Relaxed structures: Pd(111) on Sr-ended SrSnO3(010) (orthorhombic perovskite structure)

The metal film is strained to fit the substrate, and the learned potential PET-MAD placed it. DFT then relaxed the substrate's upper half and the film's two nearest planes, with the rest of the film rigid.

The substrate's slab alone (72 O, 24 Sn and 24 Sr atoms), relaxed in r2SCAN+rVV10:
120
Lattice="5.7032 5.7132 0 -11.4064 5.7132 0 0 0 34.6737" pbc="T T F"
O -4.503 4.08 5.502
O 1.2 4.08 5.502
O -9.755 6.936 5.5
O -4.052 6.936 5.5
O 1.652 6.936 5.5
O -4.503 9.793 5.502
Sn -2.902 2.876 5.772
Sn 2.801 2.876 5.772
Sn -11.355 5.733 5.772
Sn -5.652 5.733 5.772
Sn 0.051 5.733 5.772
Sn -2.902 8.59 5.772
O -1.3 1.556 5.961
O -7.255 4.413 5.962
O -1.552 4.413 5.962
O 4.151 4.413 5.962
O -7.003 7.27 5.961
O -1.299 7.27 5.961
Sr -5.745 2.99 7.699
Sr -0.042 2.99 7.699
Sr -8.513 5.846 7.699
Sr -2.81 5.846 7.699
Sr 2.893 5.846 7.699
Sr -5.745 8.704 7.699
O -3.213 2.801 7.757
O 2.49 2.801 7.757
O -11.046 5.659 7.757
O -5.343 5.659 7.757
O 0.36 5.659 7.757
O -3.213 8.514 7.757
O -1.24 1.611 9.466
O -7.317 4.468 9.465
O -1.613 4.468 9.465
O 4.09 4.468 9.465
O -6.943 7.324 9.466
O -1.24 7.324 9.466
Sn -2.848 2.853 9.778
Sn -5.708 5.709 9.778
Sn -0.005 5.71 9.778
Sn 5.698 5.71 9.778
Sn -8.551 8.566 9.778
Sn -2.848 8.566 9.778
O -4.469 4.093 10.038
O 1.234 4.093 10.038
O -9.791 6.95 10.038
O -4.087 6.95 10.038
O 1.616 6.95 10.038
O -4.469 9.806 10.038
Sr 0.031 2.703 11.784
O -2.467 2.931 11.784
Sr -8.586 5.56 11.784
Sr -2.883 5.56 11.784
Sr 2.82 5.56 11.784
O -6.088 5.788 11.784
O -0.384 5.788 11.784
O 5.319 5.788 11.784
Sr -5.672 8.416 11.784
Sr 0.031 8.416 11.784
O -8.171 8.644 11.784
O -2.467 8.644 11.784
O -4.465 4.099 13.518
O 1.238 4.099 13.518
O -9.793 6.955 13.518
O -4.09 6.955 13.518
O 1.613 6.955 13.518
O -4.465 9.812 13.518
Sn -0.002 0.001 13.804
Sn -2.85 2.857 13.804
Sn 2.853 2.857 13.804
Sn -5.705 5.714 13.804
Sn -0.002 5.714 13.804
Sn -2.85 8.57 13.804
O -1.236 1.616 14.075
O -7.319 4.473 14.075
O -1.616 4.473 14.075
O 4.087 4.473 14.075
O -6.939 7.33 14.075
O -1.236 7.33 14.075
O -3.214 2.777 15.823
O 2.489 2.777 15.823
Sr -5.727 3.015 15.802
Sr -0.024 3.015 15.802
O -11.045 5.634 15.823
O -5.341 5.634 15.823
O 0.362 5.634 15.823
Sr -8.532 5.871 15.802
Sr -2.828 5.871 15.802
Sr 2.875 5.871 15.802
O -3.214 8.491 15.823
Sr -5.727 8.728 15.802
O -1.182 1.662 17.58
O -7.374 4.518 17.58
O -1.67 4.518 17.58
O 4.033 4.518 17.58
O -6.885 7.375 17.58
O -1.182 7.375 17.58
Sn -2.861 2.842 17.861
Sn -5.694 5.699 17.861
Sn 0.009 5.698 17.861
Sn -8.564 8.555 17.861
Sn -2.861 8.555 17.861
Sn -5.694 11.412 17.861
O -4.538 4.017 18.068
O 1.165 4.017 18.068
O -9.721 6.874 18.068
O -4.018 6.874 18.068
O 1.685 6.874 18.068
O -4.538 9.73 18.068
Sr -0.09 2.662 19.707
Sr -8.466 5.519 19.707
Sr -2.763 5.519 19.707
Sr 2.941 5.519 19.707
Sr -5.793 8.375 19.707
Sr -0.09 8.375 19.707
O -2.558 2.951 19.871
O -5.998 5.807 19.871
O -0.295 5.807 19.871
O 5.409 5.807 19.871
O -8.261 8.664 19.871
O -2.557 8.664 19.871

The strained film alone (60 Pd atoms), relaxed in r2SCAN+rVV10:
60
Lattice="5.7032 5.7132 0 -11.4064 5.7132 0 0 0 34.6737" pbc="T T F"
Pd -2.159 1.133 22.025
Pd -0.258 3.038 22.025
Pd -2.92 3.8 22.025
Pd -5.581 4.561 22.025
Pd 1.643 4.942 22.025
Pd -8.242 5.323 22.025
Pd -1.018 5.704 22.025
Pd -10.904 6.085 22.025
Pd -3.68 6.466 22.025
Pd -6.342 7.228 22.025
Pd 0.883 7.608 22.025
Pd -9.003 7.989 22.025
Pd -1.779 8.37 22.025
Pd -4.44 9.132 22.025
Pd -7.102 9.894 22.025
Pd 0.838 1.936 24.299
Pd -1.823 2.698 24.299
Pd -4.485 3.46 24.299
Pd 2.739 3.841 24.299
Pd -7.146 4.222 24.299
Pd 0.078 4.602 24.299
Pd -9.808 4.983 24.299
Pd -2.584 5.364 24.299
Pd 4.64 5.745 24.299
Pd -5.245 6.126 24.299
Pd 1.979 6.507 24.299
Pd -7.907 6.888 24.299
Pd -0.683 7.269 24.299
Pd -3.344 8.03 24.299
Pd -6.006 8.792 24.299
Pd -0.722 1.592 26.543
Pd -3.383 2.354 26.543
Pd -6.045 3.116 26.543
Pd 1.18 3.497 26.543
Pd -1.482 4.258 26.543
Pd -4.143 5.02 26.543
Pd 3.081 5.401 26.543
Pd -6.805 5.782 26.543
Pd 0.419 6.163 26.543
Pd -9.466 6.544 26.543
Pd -2.242 6.925 26.543
Pd -4.904 7.686 26.543
Pd -7.565 8.448 26.543
Pd -3.003 9.591 26.543
Pd -5.664 10.352 26.543
Pd 0.419 0.45 28.79
Pd -2.243 1.211 28.79
Pd 2.32 2.354 28.79
Pd -0.341 3.116 28.79
Pd -3.003 3.877 28.79
Pd 4.221 4.258 28.79
Pd -5.664 4.639 28.79
Pd 1.56 5.02 28.79
Pd -8.326 5.401 28.79
Pd -1.102 5.782 28.79
Pd -3.763 6.544 28.79
Pd -6.425 7.305 28.79
Pd 0.799 7.686 28.79
Pd -1.862 8.448 28.79
Pd -4.524 9.21 28.79
